Relaxed structures from a DFT study of CCHCCHCHO adsorbed on Ru(0001)

They can include metastable forms and reference structures, such as a clean host or a free molecule. Learned potentials proposed many of the starting structures, and made any amorphous part.

A slab (C5H3ORu64), relaxed in rev-vdW-DF2 with the first 32 atoms held:
73
Lattice="10.8425 0 0 -5.4212 9.3898 0 0 0 22.5" pbc="T T F"
Ru 0 1.565 6
Ru 2.711 1.565 6
Ru 5.421 1.565 6
Ru 8.132 1.565 6
Ru -1.355 3.912 6
Ru 1.355 3.912 6
Ru 4.066 3.912 6
Ru 6.777 3.912 6
Ru -2.711 6.26 6
Ru 0 6.26 6
Ru 2.711 6.26 6
Ru 5.421 6.26 6
Ru -4.066 8.607 6
Ru -1.355 8.607 6
Ru 1.355 8.607 6
Ru 4.066 8.607 6
Ru 1.355 0.783 8.138
Ru 4.066 0.783 8.138
Ru 6.777 0.783 8.138
Ru 9.487 0.783 8.138
Ru 0 3.13 8.138
Ru 2.711 3.13 8.138
Ru 5.421 3.13 8.138
Ru 8.132 3.13 8.138
Ru -1.355 5.477 8.138
Ru 1.355 5.477 8.138
Ru 4.066 5.477 8.138
Ru 6.777 5.477 8.138
Ru -2.711 7.825 8.138
Ru 0 7.825 8.138
Ru 2.711 7.825 8.138
Ru 5.421 7.825 8.138
Ru -1.356 3.912 10.241
Ru -0.001 1.542 10.256
Ru 2.716 1.563 10.267
Ru 5.425 1.564 10.269
Ru 8.138 1.574 10.274
Ru 1.37 3.913 10.273
Ru 4.071 3.909 10.271
Ru 6.793 3.905 10.281
Ru -2.719 6.243 10.273
Ru 0.007 6.261 10.278
Ru 2.715 6.259 10.257
Ru 5.425 6.266 10.268
Ru -4.06 8.61 10.27
Ru -1.349 8.605 10.271
Ru 1.367 8.603 10.272
Ru 4.065 8.592 10.27
Ru 9.483 0.73 12.327
Ru 1.353 0.753 12.323
Ru 4.076 0.764 12.325
Ru 6.793 0.814 12.337
Ru 0.023 3.075 12.333
Ru 5.469 3.099 12.331
Ru 6.752 5.5 12.325
Ru -2.716 7.823 12.332
Ru -0.001 7.823 12.333
Ru 2.682 7.826 12.331
Ru 5.441 7.86 12.322
Ru 2.746 3.105 12.412
Ru 8.078 3.099 12.443
Ru 1.319 5.501 12.4
Ru 4.07 5.489 12.354
Ru -1.366 5.607 12.386
C -1.366 4.006 13.578
C 1.05 4.207 14.025
C -0.242 3.692 14.421
O 3.843 5.366 14.371
C 2.24 3.536 14.537
C 3.549 4.1 14.56
H 4.347 3.47 14.995
H 2.116 2.615 15.123
H -0.33 2.973 15.247

A slab (C5H3ORu64), relaxed in rev-vdW-DF2 with the first 32 atoms held:
73
Lattice="10.8425 0 0 -5.4212 9.3898 0 0 0 22.5" pbc="T T F"
Ru 0 1.565 6
Ru 2.711 1.565 6
Ru 5.421 1.565 6
Ru 8.132 1.565 6
Ru -1.355 3.912 6
Ru 1.355 3.912 6
Ru 4.066 3.912 6
Ru 6.777 3.912 6
Ru -2.711 6.26 6
Ru 0 6.26 6
Ru 2.711 6.26 6
Ru 5.421 6.26 6
Ru -4.066 8.607 6
Ru -1.355 8.607 6
Ru 1.355 8.607 6
Ru 4.066 8.607 6
Ru 1.355 0.783 8.138
Ru 4.066 0.783 8.138
Ru 6.777 0.783 8.138
Ru 9.487 0.783 8.138
Ru 0 3.13 8.138
Ru 2.711 3.13 8.138
Ru 5.421 3.13 8.138
Ru 8.132 3.13 8.138
Ru -1.355 5.477 8.138
Ru 1.355 5.477 8.138
Ru 4.066 5.477 8.138
Ru 6.777 5.477 8.138
Ru -2.711 7.825 8.138
Ru 0 7.825 8.138
Ru 2.711 7.825 8.138
Ru 5.421 7.825 8.138
Ru 0.008 6.249 10.244
Ru -0.001 1.554 10.268
Ru 2.717 1.559 10.27
Ru 5.425 1.561 10.267
Ru 8.132 1.558 10.269
Ru -1.332 3.903 10.272
Ru 1.357 3.916 10.281
Ru 4.073 3.906 10.269
Ru 6.781 3.907 10.27
Ru -2.707 6.252 10.278
Ru 2.703 6.255 10.277
Ru 5.429 6.26 10.272
Ru -4.061 8.601 10.258
Ru -1.359 8.608 10.27
Ru 1.379 8.611 10.255
Ru 4.085 8.6 10.27
Ru 6.804 0.793 12.322
Ru 9.454 0.772 12.319
Ru -0.005 3.087 12.325
Ru 5.437 3.141 12.325
Ru 8.14 3.124 12.331
Ru 2.717 3.183 12.33
Ru 4.036 5.474 12.335
Ru 6.785 5.468 12.336
Ru 2.76 7.847 12.33
Ru 5.434 7.79 12.33
Ru 0.038 7.871 12.334
Ru 1.347 0.777 12.355
Ru 4.075 0.823 12.409
Ru -1.453 5.397 12.384
Ru 1.407 5.442 12.437
Ru -2.708 7.775 12.402
C -0.071 6.199 13.58
C -1.45 8.189 14.026
O 1.569 0.633 14.372
C -0.359 7.329 14.424
C 3.956 0.167 14.534
C 2.811 1.015 14.557
H 2.956 2.026 14.984
H 4.816 0.521 15.118
H 0.31 7.614 15.247

A slab (C5H3ORu64), relaxed in rev-vdW-DF2 with the first 32 atoms held:
73
Lattice="10.8425 0 0 -5.4212 9.3898 0 0 0 22.5" pbc="T T F"
Ru 0 1.565 6
Ru 2.711 1.565 6
Ru 5.421 1.565 6
Ru 8.132 1.565 6
Ru -1.355 3.912 6
Ru 1.355 3.912 6
Ru 4.066 3.912 6
Ru 6.777 3.912 6
Ru -2.711 6.26 6
Ru 0 6.26 6
Ru 2.711 6.26 6
Ru 5.421 6.26 6
Ru -4.066 8.607 6
Ru -1.355 8.607 6
Ru 1.355 8.607 6
Ru 4.066 8.607 6
Ru 1.355 0.783 8.138
Ru 4.066 0.783 8.138
Ru 6.777 0.783 8.138
Ru 9.487 0.783 8.138
Ru 0 3.13 8.138
Ru 2.711 3.13 8.138
Ru 5.421 3.13 8.138
Ru 8.132 3.13 8.138
Ru -1.355 5.477 8.138
Ru 1.355 5.477 8.138
Ru 4.066 5.477 8.138
Ru 6.777 5.477 8.138
Ru -2.711 7.825 8.138
Ru 0 7.825 8.138
Ru 2.711 7.825 8.138
Ru 5.421 7.825 8.138
Ru -1.355 3.887 10.249
Ru -2.716 6.259 10.248
Ru 0.004 1.561 10.27
Ru 2.715 1.561 10.279
Ru 5.43 1.568 10.274
Ru 8.132 1.55 10.271
Ru 1.363 3.898 10.25
Ru 4.075 3.919 10.277
Ru 6.781 3.927 10.277
Ru 5.437 6.247 10.292
Ru 0.012 6.265 10.256
Ru 2.727 6.253 10.253
Ru -4.071 8.594 10.278
Ru -1.354 8.616 10.27
Ru 1.358 8.618 10.265
Ru 4.071 8.614 10.269
Ru 1.349 0.78 12.341
Ru 4.066 0.78 12.335
Ru 6.756 0.79 12.335
Ru 9.493 0.799 12.329
Ru -0.002 3.101 12.313
Ru 2.712 3.105 12.322
Ru 8.132 3.081 12.327
Ru 5.448 3.161 12.336
Ru -1.319 5.424 12.317
Ru 1.345 5.462 12.341
Ru 2.7 7.856 12.346
Ru 5.406 7.865 12.33
Ru 4.083 5.48 12.418
Ru -2.707 7.947 12.394
Ru -0.022 7.86 12.386
Ru 6.766 5.461 12.455
C -2.64 6.359 13.604
C -0.184 6.551 14.014
C 2.359 6.4 14.145
H 2.431 7.594 14.19
O 3.467 5.745 14.418
C -1.483 6.026 14.412
C 1.036 5.897 14.476
H 0.991 5.038 15.156
H -1.558 5.292 15.226

A slab (C5H3ORu64), relaxed in rev-vdW-DF2 with the first 32 atoms held:
73
Lattice="10.8425 0 0 -5.4212 9.3898 0 0 0 22.5" pbc="T T F"
Ru 0 1.565 6
Ru 2.711 1.565 6
Ru 5.421 1.565 6
Ru 8.132 1.565 6
Ru -1.355 3.912 6
Ru 1.355 3.912 6
Ru 4.066 3.912 6
Ru 6.777 3.912 6
Ru -2.711 6.26 6
Ru 0 6.26 6
Ru 2.711 6.26 6
Ru 5.421 6.26 6
Ru -4.066 8.607 6
Ru -1.355 8.607 6
Ru 1.355 8.607 6
Ru 4.066 8.607 6
Ru 1.355 0.783 8.138
Ru 4.066 0.783 8.138
Ru 6.777 0.783 8.138
Ru 9.487 0.783 8.138
Ru 0 3.13 8.138
Ru 2.711 3.13 8.138
Ru 5.421 3.13 8.138
Ru 8.132 3.13 8.138
Ru -1.355 5.477 8.138
Ru 1.355 5.477 8.138
Ru 4.066 5.477 8.138
Ru 6.777 5.477 8.138
Ru -2.711 7.825 8.138
Ru 0 7.825 8.138
Ru 2.711 7.825 8.138
Ru 5.421 7.825 8.138
Ru 1.367 8.609 10.243
Ru 0.016 1.56 10.269
Ru 2.712 1.573 10.271
Ru 5.439 1.553 10.277
Ru 8.131 1.556 10.281
Ru -1.349 3.908 10.272
Ru 1.363 3.91 10.257
Ru 4.07 3.905 10.272
Ru 6.784 3.91 10.268
Ru 0.006 6.247 10.269
Ru -2.704 6.256 10.268
Ru 2.719 6.257 10.278
Ru 5.43 6.256 10.271
Ru -4.052 8.603 10.269
Ru -1.363 8.618 10.254
Ru 4.068 8.626 10.273
Ru 1.378 0.749 12.321
Ru 4.029 0.807 12.328
Ru 9.526 0.794 12.326
Ru 5.442 3.099 12.337
Ru 8.084 3.105 12.333
Ru 2.736 3.158 12.328
Ru 4.07 5.483 12.332
Ru 6.762 5.478 12.325
Ru -2.727 7.84 12.322
Ru -0.055 7.828 12.335
Ru 5.425 7.832 12.328
Ru 6.782 0.84 12.442
Ru 0.018 3.121 12.354
Ru -1.395 5.456 12.409
Ru 1.4 5.496 12.4
Ru 2.828 7.775 12.383
C 1.448 8.565 13.584
C 0.411 6.372 14.023
O 0.012 3.369 14.374
C 0.61 7.748 14.423
C -0.765 5.675 14.535
C -0.931 4.26 14.564
H -1.877 3.887 15
H -1.5 6.243 15.12
H 0.029 8.181 15.249

A slab (C5H3ORu64), relaxed in rev-vdW-DF2 with the first 32 atoms held:
73
Lattice="10.8425 0 0 -5.4212 9.3898 0 0 0 22.5" pbc="T T F"
Ru 0 1.565 6
Ru 2.711 1.565 6
Ru 5.421 1.565 6
Ru 8.132 1.565 6
Ru -1.355 3.912 6
Ru 1.355 3.912 6
Ru 4.066 3.912 6
Ru 6.777 3.912 6
Ru -2.711 6.26 6
Ru 0 6.26 6
Ru 2.711 6.26 6
Ru 5.421 6.26 6
Ru -4.066 8.607 6
Ru -1.355 8.607 6
Ru 1.355 8.607 6
Ru 4.066 8.607 6
Ru 1.355 0.783 8.138
Ru 4.066 0.783 8.138
Ru 6.777 0.783 8.138
Ru 9.487 0.783 8.138
Ru 0 3.13 8.138
Ru 2.711 3.13 8.138
Ru 5.421 3.13 8.138
Ru 8.132 3.13 8.138
Ru -1.355 5.477 8.138
Ru 1.355 5.477 8.138
Ru 4.066 5.477 8.138
Ru 6.777 5.477 8.138
Ru -2.711 7.825 8.138
Ru 0 7.825 8.138
Ru 2.711 7.825 8.138
Ru 5.421 7.825 8.138
Ru -1.355 3.905 10.236
Ru -0.006 1.548 10.275
Ru 2.719 1.56 10.266
Ru 5.433 1.561 10.274
Ru 8.141 1.571 10.271
Ru 1.368 3.906 10.271
Ru 4.077 3.911 10.272
Ru 6.798 3.902 10.283
Ru -2.718 6.248 10.28
Ru 0.008 6.256 10.255
Ru 2.724 6.267 10.252
Ru 5.421 6.261 10.272
Ru -4.06 8.604 10.273
Ru -1.353 8.603 10.274
Ru 1.367 8.604 10.272
Ru 4.063 8.593 10.28
Ru 9.491 0.747 12.331
Ru 1.349 0.778 12.327
Ru 4.07 0.785 12.327
Ru 6.788 0.82 12.334
Ru 2.749 3.111 12.33
Ru 5.447 3.129 12.341
Ru 4.075 5.436 12.316
Ru 6.731 5.497 12.335
Ru -2.721 7.826 12.339
Ru -0.034 7.836 12.322
Ru 5.447 7.84 12.326
Ru 0.076 3.094 12.362
Ru 1.339 5.448 12.357
Ru -1.367 5.609 12.376
Ru 2.685 7.783 12.398
Ru 8.09 3.089 12.45
C -1.351 3.973 13.557
C 0.709 5.165 14.271
C -0.234 4.048 14.443
O 2.644 7.606 14.449
H -0.203 3.451 15.367
C 1.281 5.799 15.376
C 2.154 6.902 15.399
H 1.004 5.438 16.375
H 2.461 7.249 16.401
